Relaxed structures from a DFT study of O at the coincidence interface of Rh(111) with Ti-terminated TiN(111)

They can include metastable forms and reference structures, such as a clean host or a free molecule. Learned potentials proposed many of the starting structures, and made any amorphous part.

A periodic cell (N39ORh96Ti52), relaxed in r2SCAN with the first 42 atoms held:
188
Lattice="10.7495 0 0 -5.3747 9.3093 0 5.3747 -3.1031 22.6404" pbc="T T T"
N -0.007 6.211 18.443
N 8.236 -2.382 18.465
N 11.131 -1.672 18.489
N 14.062 -0.972 18.465
N 6.213 -0.243 18.474
N 9.096 0.505 18.489
N 11.999 1.18 18.489
N 4.157 1.887 18.52
N 7.029 2.67 18.52
N 9.928 3.368 18.465
N 2.043 4.051 18.474
N 4.915 4.766 18.52
N 7.847 5.515 18.474
Ti 10.742 0.004 19.644
Ti 12.8 -2.107 19.669
Ti 4.987 -1.451 19.657
Ti 7.885 -0.723 19.669
Ti 2.906 0.68 19.663
Ti 5.868 1.402 19.665
Ti 8.7 2.19 19.663
Ti 11.541 2.843 19.669
Ti 3.639 3.527 19.665
Ti 6.594 4.395 19.665
Ti 9.505 5.058 19.657
Ti 1.61 5.716 19.657
Ti 4.495 6.453 19.663
Rh 3.951 -0.752 21.787
Rh 6.628 -0.761 21.791
Rh 9.431 -0.79 21.755
Rh 12.085 -0.733 21.755
Rh 8.003 1.464 21.804
Rh 10.709 1.537 21.755
Rh 2.626 1.647 21.804
Rh 9.418 3.81 21.787
Rh 1.387 3.95 21.791
Rh 8.087 6.134 21.791
Rh -0.007 6.211 21.763
Rh 5.473 6.212 21.804
Rh 2.733 6.264 21.787
Rh 5.28 1.582 21.918
Rh 6.732 3.795 21.918
Rh 4.089 3.946 21.918
Rh -0.012 1.541 1.417
Rh 8.079 1.533 1.405
Rh 2.681 1.559 1.403
Rh 5.406 1.554 1.4
Rh -1.373 3.873 1.441
Rh 1.313 3.858 1.433
Rh 4.032 3.864 1.4
Rh 6.721 3.896 1.4
Rh 2.723 6.176 1.439
Rh 5.4 6.223 1.4
Rh -2.675 6.254 1.427
Rh 1.396 8.514 1.433
Rh 4.065 8.521 1.415
Rh -4.015 8.562 1.41
Rh -1.311 8.575 1.434
Rh 0.012 6.209 1.475
Rh 1.362 0.778 3.599
Rh 4.059 0.786 3.603
Rh 6.743 0.774 3.605
Rh 9.423 0.767 3.606
Rh 0.003 3.094 3.609
Rh 2.708 3.099 3.596
Rh 5.398 3.104 3.597
Rh 8.068 3.098 3.606
Rh -1.335 5.435 3.613
Rh 1.368 5.422 3.613
Rh 4.067 5.422 3.599
Rh 6.743 5.436 3.594
Rh 2.726 7.748 3.612
Rh -2.664 7.771 3.589
Rh 0.03 7.767 3.617
Rh 5.409 7.758 3.598
Rh 2.725 -0.013 5.779
Rh 5.423 0.005 5.792
Rh 8.108 0.005 5.797
Rh 10.782 -0.005 5.798
Rh 1.37 2.299 5.774
Rh 4.066 2.312 5.783
Rh 6.752 2.332 5.797
Rh 9.431 2.327 5.796
Rh 0.017 4.649 5.77
Rh 2.719 4.635 5.766
Rh 5.403 4.654 5.784
Rh 8.077 4.664 5.784
Rh -1.312 6.992 5.781
Rh 1.387 6.983 5.777
Rh 4.071 6.982 5.786
Rh 6.749 6.991 5.789
Rh 1.356 3.828 7.904
Rh 4.083 3.852 7.944
Rh 0.055 6.208 7.924
Rh 2.754 6.173 7.931
Rh 4.115 -0.76 7.973
Rh 6.8 -0.766 7.971
Rh 9.456 -0.79 8.002
Rh 12.15 -0.763 7.997
Rh 2.748 1.535 7.976
Rh 10.767 1.542 7.993
Rh 5.44 1.555 7.99
Rh 8.093 1.57 8.001
Rh 6.741 3.891 7.981
Rh 9.402 3.906 7.963
Rh 5.423 6.198 7.974
Rh 8.092 6.239 7.965
Rh 1.344 5.4 9.999
Rh 2.735 3.003 10.066
Rh -0.105 3.073 10.212
Rh 4.106 5.402 10.189
Rh -1.291 5.508 10.153
Rh 0.148 7.72 10.161
Rh 9.447 0.722 10.302
Rh 1.354 0.78 10.298
Rh 4.164 0.751 10.279
Rh 6.835 0.765 10.275
Rh 5.431 3.097 10.302
Rh 8.069 3.186 10.259
Rh 6.773 5.504 10.268
Rh 2.791 7.662 10.261
Rh -2.585 7.837 10.259
Rh 5.461 7.766 10.311
O 2.053 4.101 11.637
Ti 4.855 -1.388 12.402
Ti 7.815 -0.665 12.4
Ti 10.727 -0.004 12.42
Ti 2.842 0.723 12.395
Ti 5.739 1.46 12.41
Ti 8.669 2.114 12.39
Ti 0.809 2.826 12.392
Ti 3.783 3.638 12.376
Ti 6.591 4.271 12.406
Ti 9.481 4.933 12.413
Ti 1.686 5.862 12.383
Ti 4.551 6.482 12.401
Ti 7.397 7.138 12.402
N -1.687 6.657 13.549
N 6.56 -1.855 13.573
N 9.472 -1.166 13.578
N 12.378 -0.494 13.574
N 4.512 0.26 13.596
N 7.41 0.983 13.604
N 10.318 1.667 13.595
N 2.488 2.39 13.593
N 5.363 3.107 13.629
N 8.243 3.799 13.596
N 0.407 4.555 13.57
N 3.298 5.292 13.604
N 6.17 5.958 13.595
Ti 11.135 -1.671 14.796
Ti 3.278 -0.955 14.78
Ti 6.176 -0.222 14.783
Ti 9.079 0.5 14.797
Ti 11.976 1.184 14.798
Ti 4.125 1.914 14.793
Ti 7.009 2.641 14.792
Ti 9.902 3.335 14.793
Ti 2.05 4.071 14.789
Ti 4.945 4.78 14.798
Ti 7.828 5.49 14.78
Ti -0.033 6.226 14.766
Ti 2.87 6.962 14.793
N 12.795 -2.151 16.029
N 4.941 -1.425 16.023
N 7.832 -0.698 16.036
N 10.734 0.004 16.036
N 2.884 0.715 16.034
N 8.671 2.16 16.044
N 11.571 2.868 16.028
N 3.707 3.584 16.045
N 9.497 5.018 16.017
N 1.636 5.741 16.018
N 4.521 6.452 16.035
N 5.775 1.446 16.052
N 6.596 4.305 16.051
Ti 6.598 -1.901 17.277
Ti 9.489 -1.18 17.27
Ti 12.392 -0.484 17.269
Ti 4.543 0.236 17.288
Ti 7.443 0.97 17.286
Ti 10.339 1.684 17.271
Ti 2.472 2.378 17.284
Ti 5.362 3.11 17.317
Ti 8.261 3.836 17.287
Ti 0.412 4.543 17.277
Ti 3.287 5.252 17.287
Ti 6.176 5.977 17.288
Ti 9.082 6.68 17.277

A periodic cell (N39ORh96Ti52), relaxed in r2SCAN with the first 42 atoms held:
188
Lattice="10.7495 0 0 -5.3747 9.3093 0 5.3747 -3.1031 22.6404" pbc="T T T"
N -0.007 6.211 18.443
N 8.236 -2.382 18.465
N 11.131 -1.672 18.489
N 14.062 -0.972 18.465
N 6.213 -0.243 18.474
N 9.096 0.505 18.489
N 11.999 1.18 18.489
N 4.157 1.887 18.52
N 7.029 2.67 18.52
N 9.928 3.368 18.465
N 2.043 4.051 18.474
N 4.915 4.766 18.52
N 7.847 5.515 18.474
Ti 10.742 0.004 19.644
Ti 12.8 -2.107 19.669
Ti 4.987 -1.451 19.657
Ti 7.885 -0.723 19.669
Ti 2.906 0.68 19.663
Ti 5.868 1.402 19.665
Ti 8.7 2.19 19.663
Ti 11.541 2.843 19.669
Ti 3.639 3.527 19.665
Ti 6.594 4.395 19.665
Ti 9.505 5.058 19.657
Ti 1.61 5.716 19.657
Ti 4.495 6.453 19.663
Rh 3.951 -0.752 21.787
Rh 6.628 -0.761 21.791
Rh 9.431 -0.79 21.755
Rh 12.085 -0.733 21.755
Rh 8.003 1.464 21.804
Rh 10.709 1.537 21.755
Rh 2.626 1.647 21.804
Rh 9.418 3.81 21.787
Rh 1.387 3.95 21.791
Rh 8.087 6.134 21.791
Rh -0.007 6.211 21.763
Rh 5.473 6.212 21.804
Rh 2.733 6.264 21.787
Rh 5.28 1.582 21.918
Rh 6.732 3.795 21.918
Rh 4.089 3.946 21.918
Rh -0.047 1.546 1.409
Rh 8.046 1.539 1.393
Rh 2.644 1.562 1.403
Rh 5.37 1.558 1.396
Rh -1.407 3.88 1.43
Rh 1.282 3.861 1.432
Rh 3.998 3.868 1.4
Rh 6.685 3.902 1.394
Rh 2.69 6.176 1.442
Rh 5.365 6.226 1.404
Rh -2.71 6.257 1.43
Rh 1.362 8.515 1.429
Rh 4.03 8.521 1.411
Rh -4.054 8.566 1.416
Rh -1.35 8.577 1.437
Rh -0.02 6.211 1.475
Rh 1.303 0.792 3.598
Rh 4.003 0.798 3.595
Rh 6.693 0.781 3.588
Rh 9.362 0.778 3.586
Rh -0.053 3.102 3.603
Rh 2.65 3.108 3.604
Rh 5.342 3.109 3.593
Rh 8.014 3.098 3.586
Rh -1.387 5.434 3.609
Rh 1.313 5.423 3.619
Rh 4.008 5.425 3.607
Rh 6.683 5.436 3.597
Rh -2.719 7.781 3.601
Rh -0.023 7.77 3.613
Rh 2.668 7.751 3.609
Rh 5.344 7.765 3.6
Rh 2.643 0.015 5.766
Rh 5.355 0.017 5.764
Rh 8.032 0.01 5.788
Rh 10.691 0.011 5.775
Rh 1.295 2.325 5.792
Rh 3.992 2.332 5.786
Rh 6.682 2.337 5.786
Rh 9.357 2.334 5.79
Rh -0.05 4.65 5.78
Rh 2.643 4.643 5.793
Rh 5.323 4.658 5.791
Rh 8.004 4.655 5.764
Rh -1.389 6.993 5.762
Rh 1.311 6.981 5.782
Rh 3.985 6.982 5.795
Rh 6.657 6.994 5.769
Rh 4.036 -0.732 7.901
Rh 12.022 -0.743 7.928
Rh -0.058 6.207 7.927
Rh 7.984 6.222 7.907
Rh 6.712 -0.766 7.951
Rh 9.357 -0.785 7.997
Rh 2.649 1.563 7.977
Rh 5.358 1.58 7.962
Rh 8.008 1.575 8.003
Rh 10.676 1.562 7.989
Rh 1.277 3.853 7.973
Rh 3.979 3.866 7.989
Rh 6.65 3.899 7.977
Rh 9.316 3.901 7.963
Rh 2.631 6.166 7.976
Rh 5.303 6.197 7.993
Rh -2.759 7.803 9.931
Rh 4.054 0.826 10.133
Rh -1.444 5.529 10.142
Rh 0.037 7.742 10.102
Rh 1.204 5.376 10.156
Rh 2.677 7.679 10.248
Rh 9.347 0.746 10.305
Rh 1.246 0.809 10.283
Rh 6.725 0.752 10.267
Rh -0.161 3.107 10.257
Rh 2.582 3.054 10.289
Rh 5.33 3.116 10.299
Rh 7.976 3.179 10.268
Rh 3.91 5.371 10.266
Rh 6.621 5.495 10.26
Rh 5.34 7.786 10.299
O 3.215 -0.969 11.728
Ti 4.95 -1.427 12.417
Ti 7.858 -0.668 12.404
Ti 10.772 0.003 12.423
Ti 2.875 0.812 12.378
Ti 5.76 1.466 12.404
Ti 8.7 2.118 12.39
Ti 0.865 2.875 12.401
Ti 3.76 3.608 12.412
Ti 6.623 4.25 12.41
Ti 9.536 4.93 12.403
Ti 1.741 5.785 12.4
Ti 4.581 6.469 12.389
Ti 7.398 7.034 12.369
N 9.504 -1.175 13.574
N 12.381 -0.486 13.618
N 4.546 0.253 13.6
N 7.436 0.983 13.593
N 10.363 1.683 13.572
N 2.497 2.414 13.618
N 5.377 3.11 13.624
N 8.279 3.8 13.589
N 0.46 4.554 13.556
N 3.33 5.266 13.6
N 6.182 5.945 13.616
N -1.644 6.636 13.588
N 1.256 7.422 13.569
Ti 11.142 -1.676 14.808
Ti 3.291 -0.954 14.802
Ti 6.213 -0.225 14.786
Ti 9.103 0.499 14.794
Ti 11.993 1.209 14.809
Ti 4.143 1.922 14.801
Ti 7.034 2.637 14.791
Ti 9.934 3.345 14.781
Ti 2.081 4.064 14.783
Ti 4.96 4.776 14.793
Ti 7.851 5.474 14.784
Ti 0.019 6.202 14.77
Ti 2.895 6.941 14.781
N 12.808 -2.155 16.029
N 4.961 -1.43 16.02
N 7.855 -0.7 16.032
N 10.749 0.006 16.031
N 2.898 0.714 16.039
N 5.79 1.44 16.047
N 8.688 2.162 16.038
N 11.584 2.873 16.034
N 9.512 5.016 16.02
N 1.655 5.74 16.027
N 4.54 6.447 16.045
N 3.72 3.582 16.055
N 6.609 4.298 16.053
Ti 6.604 -1.897 17.279
Ti 9.494 -1.179 17.27
Ti 12.399 -0.485 17.27
Ti 4.553 0.234 17.29
Ti 7.448 0.97 17.286
Ti 10.342 1.681 17.272
Ti 2.48 2.374 17.288
Ti 5.372 3.107 17.318
Ti 8.267 3.835 17.29
Ti 0.418 4.539 17.278
Ti 3.294 5.255 17.288
Ti 6.187 5.977 17.286
Ti 9.089 6.679 17.277

A periodic cell (N39ORh96Ti52), relaxed in r2SCAN with the first 42 atoms held:
188
Lattice="10.7495 0 0 -5.3747 9.3093 0 5.3747 -3.1031 22.6404" pbc="T T T"
N -0.007 6.211 18.443
N 8.236 -2.382 18.465
N 11.131 -1.672 18.489
N 14.062 -0.972 18.465
N 6.213 -0.243 18.474
N 9.096 0.505 18.489
N 11.999 1.18 18.489
N 4.157 1.887 18.52
N 7.029 2.67 18.52
N 9.928 3.368 18.465
N 2.043 4.051 18.474
N 4.915 4.766 18.52
N 7.847 5.515 18.474
Ti 10.742 0.004 19.644
Ti 12.8 -2.107 19.669
Ti 4.987 -1.451 19.657
Ti 7.885 -0.723 19.669
Ti 2.906 0.68 19.663
Ti 5.868 1.402 19.665
Ti 8.7 2.19 19.663
Ti 11.541 2.843 19.669
Ti 3.639 3.527 19.665
Ti 6.594 4.395 19.665
Ti 9.505 5.058 19.657
Ti 1.61 5.716 19.657
Ti 4.495 6.453 19.663
Rh 3.951 -0.752 21.787
Rh 6.628 -0.761 21.791
Rh 9.431 -0.79 21.755
Rh 12.085 -0.733 21.755
Rh 8.003 1.464 21.804
Rh 10.709 1.537 21.755
Rh 2.626 1.647 21.804
Rh 9.418 3.81 21.787
Rh 1.387 3.95 21.791
Rh 8.087 6.134 21.791
Rh -0.007 6.211 21.763
Rh 5.473 6.212 21.804
Rh 2.733 6.264 21.787
Rh 5.28 1.582 21.918
Rh 6.732 3.795 21.918
Rh 4.089 3.946 21.918
Rh 8.061 1.543 1.4
Rh -0.03 1.551 1.412
Rh 2.662 1.566 1.396
Rh 5.387 1.56 1.393
Rh -1.393 3.886 1.438
Rh 1.296 3.868 1.425
Rh 4.015 3.872 1.389
Rh 6.703 3.908 1.395
Rh 2.705 6.183 1.435
Rh 5.384 6.232 1.398
Rh -2.694 6.263 1.431
Rh 1.377 8.52 1.432
Rh 4.047 8.528 1.414
Rh -4.035 8.571 1.414
Rh -1.334 8.582 1.437
Rh -0.008 6.217 1.474
Rh 1.337 0.798 3.595
Rh 4.028 0.805 3.598
Rh 6.71 0.788 3.594
Rh 9.395 0.784 3.592
Rh -0.022 3.114 3.6
Rh 2.684 3.119 3.582
Rh 5.362 3.12 3.577
Rh 8.038 3.116 3.6
Rh -1.363 5.449 3.616
Rh 1.339 5.433 3.612
Rh 4.036 5.428 3.587
Rh 6.711 5.448 3.598
Rh -2.691 7.79 3.609
Rh 0 7.779 3.616
Rh 2.694 7.757 3.604
Rh 5.379 7.769 3.598
Rh 2.684 0.019 5.791
Rh 5.379 0.023 5.782
Rh 8.065 0.02 5.764
Rh 10.75 0.016 5.77
Rh 1.345 2.341 5.76
Rh 4.027 2.34 5.782
Rh 6.703 2.359 5.766
Rh 9.396 2.355 5.769
Rh -0.016 4.668 5.779
Rh 2.68 4.653 5.777
Rh 5.36 4.669 5.783
Rh 8.04 4.686 5.788
Rh -1.356 7.01 5.785
Rh 1.344 6.994 5.777
Rh 4.026 6.982 5.769
Rh 6.703 7.007 5.791
Rh 6.75 -0.757 7.948
Rh 9.416 -0.806 7.922
Rh 8.025 1.607 7.924
Rh 10.749 1.587 7.928
Rh 1.324 3.864 7.949
Rh -0.011 6.229 7.93
Rh 4.059 -0.733 7.972
Rh 12.1 -0.74 7.999
Rh 2.696 1.573 7.984
Rh 5.38 1.589 7.962
Rh 4.021 3.872 7.983
Rh 6.686 3.913 7.98
Rh 9.358 3.928 7.971
Rh 2.68 6.172 7.952
Rh 5.352 6.201 7.987
Rh 8.03 6.258 7.968
Rh 9.385 0.779 9.904
Rh 1.269 5.391 10.13
Rh -1.369 5.545 10.144
Rh 0.073 7.764 10.143
Rh 6.74 0.791 10.197
Rh 2.706 7.674 10.217
Rh 1.3 0.816 10.307
Rh 4.088 0.798 10.262
Rh -0.107 3.127 10.251
Rh 2.616 3.077 10.262
Rh 5.363 3.124 10.289
Rh 8.014 3.215 10.284
Rh 3.976 5.391 10.26
Rh 6.687 5.524 10.27
Rh 5.403 7.778 10.282
Rh -2.646 7.871 10.256
O 9.131 0.502 11.789
Ti 4.86 -1.404 12.402
Ti 7.764 -0.704 12.382
Ti 10.825 -0.037 12.413
Ti 2.868 0.73 12.4
Ti 5.753 1.458 12.404
Ti 8.652 2.204 12.414
Ti 0.857 2.856 12.411
Ti 3.749 3.601 12.397
Ti 6.595 4.266 12.41
Ti 9.512 4.93 12.399
Ti 1.714 5.777 12.398
Ti 4.565 6.475 12.406
Ti 7.416 7.117 12.399
N 0.44 4.548 13.546
N 9.489 -1.197 13.62
N 12.414 -0.506 13.596
N 4.526 0.247 13.59
N 7.404 0.984 13.63
N 10.375 1.695 13.623
N 2.502 2.388 13.595
N 5.363 3.107 13.617
N 8.255 3.828 13.621
N 3.314 5.261 13.585
N 6.18 5.95 13.603
N -1.67 6.647 13.555
N 1.189 7.406 13.558
Ti 11.16 -1.687 14.818
Ti 3.294 -0.965 14.785
Ti 6.174 -0.238 14.788
Ti 9.093 0.488 14.816
Ti 12.011 1.19 14.813
Ti 4.136 1.907 14.786
Ti 7.011 2.648 14.805
Ti 9.932 3.357 14.802
Ti 2.072 4.059 14.773
Ti 4.94 4.773 14.79
Ti 7.841 5.483 14.783
Ti -0.01 6.204 14.753
Ti 2.877 6.921 14.792
N 12.807 -2.152 16.038
N 4.955 -1.436 16.026
N 7.841 -0.705 16.03
N 10.746 0.002 16.037
N 2.899 0.709 16.043
N 5.783 1.438 16.049
N 8.681 2.163 16.041
N 11.583 2.867 16.03
N 3.715 3.579 16.049
N 9.501 5.015 16.027
N 1.643 5.731 16.021
N 4.528 6.447 16.038
N 6.6 4.304 16.055
Ti 6.605 -1.898 17.277
Ti 9.489 -1.182 17.271
Ti 12.393 -0.486 17.272
Ti 4.546 0.237 17.289
Ti 7.446 0.97 17.289
Ti 10.341 1.68 17.272
Ti 2.478 2.378 17.288
Ti 5.368 3.107 17.32
Ti 8.264 3.831 17.292
Ti 0.418 4.543 17.277
Ti 3.291 5.253 17.29
Ti 6.18 5.973 17.287
Ti 9.086 6.678 17.273

A periodic cell (N39ORh96Ti52), relaxed in r2SCAN with the first 42 atoms held:
188
Lattice="10.7495 0 0 -5.3747 9.3093 0 5.3747 -3.1031 22.6404" pbc="T T T"
N -0.007 6.211 18.443
N 8.236 -2.382 18.465
N 11.131 -1.672 18.489
N 14.062 -0.972 18.465
N 6.213 -0.243 18.474
N 9.096 0.505 18.489
N 11.999 1.18 18.489
N 4.157 1.887 18.52
N 7.029 2.67 18.52
N 9.928 3.368 18.465
N 2.043 4.051 18.474
N 4.915 4.766 18.52
N 7.847 5.515 18.474
Ti 10.742 0.004 19.644
Ti 12.8 -2.107 19.669
Ti 4.987 -1.451 19.657
Ti 7.885 -0.723 19.669
Ti 2.906 0.68 19.663
Ti 5.868 1.402 19.665
Ti 8.7 2.19 19.663
Ti 11.541 2.843 19.669
Ti 3.639 3.527 19.665
Ti 6.594 4.395 19.665
Ti 9.505 5.058 19.657
Ti 1.61 5.716 19.657
Ti 4.495 6.453 19.663
Rh 3.951 -0.752 21.787
Rh 6.628 -0.761 21.791
Rh 9.431 -0.79 21.755
Rh 12.085 -0.733 21.755
Rh 8.003 1.464 21.804
Rh 10.709 1.537 21.755
Rh 2.626 1.647 21.804
Rh 9.418 3.81 21.787
Rh 1.387 3.95 21.791
Rh 8.087 6.134 21.791
Rh -0.007 6.211 21.763
Rh 5.473 6.212 21.804
Rh 2.733 6.264 21.787
Rh 5.28 1.582 21.918
Rh 6.732 3.795 21.918
Rh 4.089 3.946 21.918
Rh -0.031 1.545 1.406
Rh 8.061 1.539 1.399
Rh 2.663 1.563 1.4
Rh 5.388 1.558 1.401
Rh -1.393 3.878 1.437
Rh 1.298 3.862 1.432
Rh 4.016 3.868 1.402
Rh 6.703 3.901 1.402
Rh 2.708 6.178 1.438
Rh 5.383 6.225 1.4
Rh -2.694 6.257 1.432
Rh 1.378 8.518 1.432
Rh 4.049 8.524 1.407
Rh -4.034 8.568 1.407
Rh -1.334 8.579 1.437
Rh -0.006 6.212 1.473
Rh 1.329 0.788 3.587
Rh 4.026 0.8 3.603
Rh 6.717 0.782 3.601
Rh 9.399 0.774 3.587
Rh -0.024 3.097 3.604
Rh 2.679 3.105 3.603
Rh 5.369 3.11 3.6
Rh 8.04 3.101 3.605
Rh -1.364 5.439 3.609
Rh 1.343 5.425 3.61
Rh 4.04 5.428 3.604
Rh 6.709 5.442 3.602
Rh -2.695 7.786 3.604
Rh 0.002 7.775 3.609
Rh 2.702 7.756 3.604
Rh 5.377 7.77 3.587
Rh 2.678 0.015 5.788
Rh 5.383 0.02 5.778
Rh 8.073 0.014 5.785
Rh 10.744 0.008 5.793
Rh 1.334 2.317 5.786
Rh 4.029 2.33 5.798
Rh 6.713 2.341 5.798
Rh 9.394 2.33 5.79
Rh -0.014 4.645 5.756
Rh 2.684 4.643 5.777
Rh 5.362 4.66 5.797
Rh 8.037 4.669 5.778
Rh -1.362 7.004 5.756
Rh 1.356 6.993 5.756
Rh 4.034 6.987 5.789
Rh 6.698 7.001 5.786
Rh 4.046 -0.735 7.935
Rh 6.754 -0.747 7.937
Rh 1.335 3.842 7.938
Rh 9.361 3.89 7.936
Rh -0.007 6.215 7.851
Rh 2.698 6.18 7.934
Rh 8.018 6.24 7.94
Rh 9.411 -0.78 7.994
Rh 12.092 -0.751 7.995
Rh 2.696 1.556 7.999
Rh 5.389 1.576 7.993
Rh 8.051 1.575 8.001
Rh 10.727 1.556 7.996
Rh 4.028 3.86 7.992
Rh 6.687 3.898 7.992
Rh 5.358 6.203 8
Rh 1.33 5.391 9.987
Rh -1.387 5.475 9.99
Rh 0.041 7.786 9.987
Rh 1.308 0.804 10.302
Rh 4.103 0.769 10.274
Rh 6.78 0.763 10.279
Rh 9.4 0.751 10.302
Rh -0.097 3.121 10.259
Rh 2.63 3.066 10.279
Rh 5.37 3.112 10.3
Rh 8.031 3.189 10.275
Rh 3.974 5.379 10.273
Rh 6.698 5.508 10.28
Rh 2.721 7.683 10.258
Rh -2.642 7.843 10.259
Rh 5.399 7.784 10.302
O -0.008 6.209 11.594
Ti 4.878 -1.366 12.382
Ti 7.839 -0.673 12.408
Ti 10.741 0.002 12.416
Ti 2.852 0.732 12.396
Ti 5.751 1.459 12.411
Ti 8.681 2.115 12.395
Ti 0.856 2.855 12.409
Ti 3.748 3.601 12.409
Ti 6.605 4.263 12.411
Ti 9.485 4.917 12.384
Ti 1.74 5.767 12.384
Ti 4.569 6.471 12.397
Ti 7.406 7.138 12.409
N 9.491 -1.174 13.576
N 12.388 -0.49 13.576
N 4.524 0.263 13.604
N 7.422 0.98 13.602
N 10.348 1.676 13.576
N 2.498 2.391 13.601
N 5.367 3.107 13.626
N 8.251 3.799 13.606
N 0.436 4.536 13.573
N 3.325 5.259 13.605
N 6.182 5.95 13.602
N -1.678 6.665 13.573
N 1.221 7.43 13.572
Ti 11.145 -1.671 14.797
Ti 3.288 -0.946 14.784
Ti 6.19 -0.216 14.793
Ti 9.09 0.493 14.797
Ti 11.99 1.189 14.797
Ti 4.132 1.907 14.794
Ti 7.025 2.638 14.795
Ti 9.915 3.334 14.784
Ti 2.077 4.056 14.792
Ti 4.945 4.776 14.794
Ti 7.834 5.481 14.793
Ti -0.009 6.21 14.776
Ti 2.897 6.933 14.784
N 12.804 -2.151 16.027
N 4.952 -1.428 16.021
N 7.844 -0.704 16.027
N 10.742 0.004 16.034
N 2.89 0.714 16.042
N 8.68 2.158 16.042
N 11.577 2.868 16.027
N 9.502 5.015 16.021
N 1.648 5.734 16.02
N 4.533 6.45 16.042
N 5.782 1.439 16.052
N 3.715 3.583 16.053
N 6.606 4.3 16.053
Ti 6.603 -1.899 17.276
Ti 9.491 -1.181 17.27
Ti 12.395 -0.488 17.27
Ti 4.548 0.233 17.289
Ti 7.447 0.97 17.289
Ti 10.341 1.682 17.27
Ti 2.477 2.376 17.289
Ti 5.368 3.108 17.314
Ti 8.267 3.836 17.289
Ti 0.414 4.541 17.276
Ti 3.288 5.254 17.29
Ti 6.18 5.977 17.288
Ti 9.086 6.681 17.276
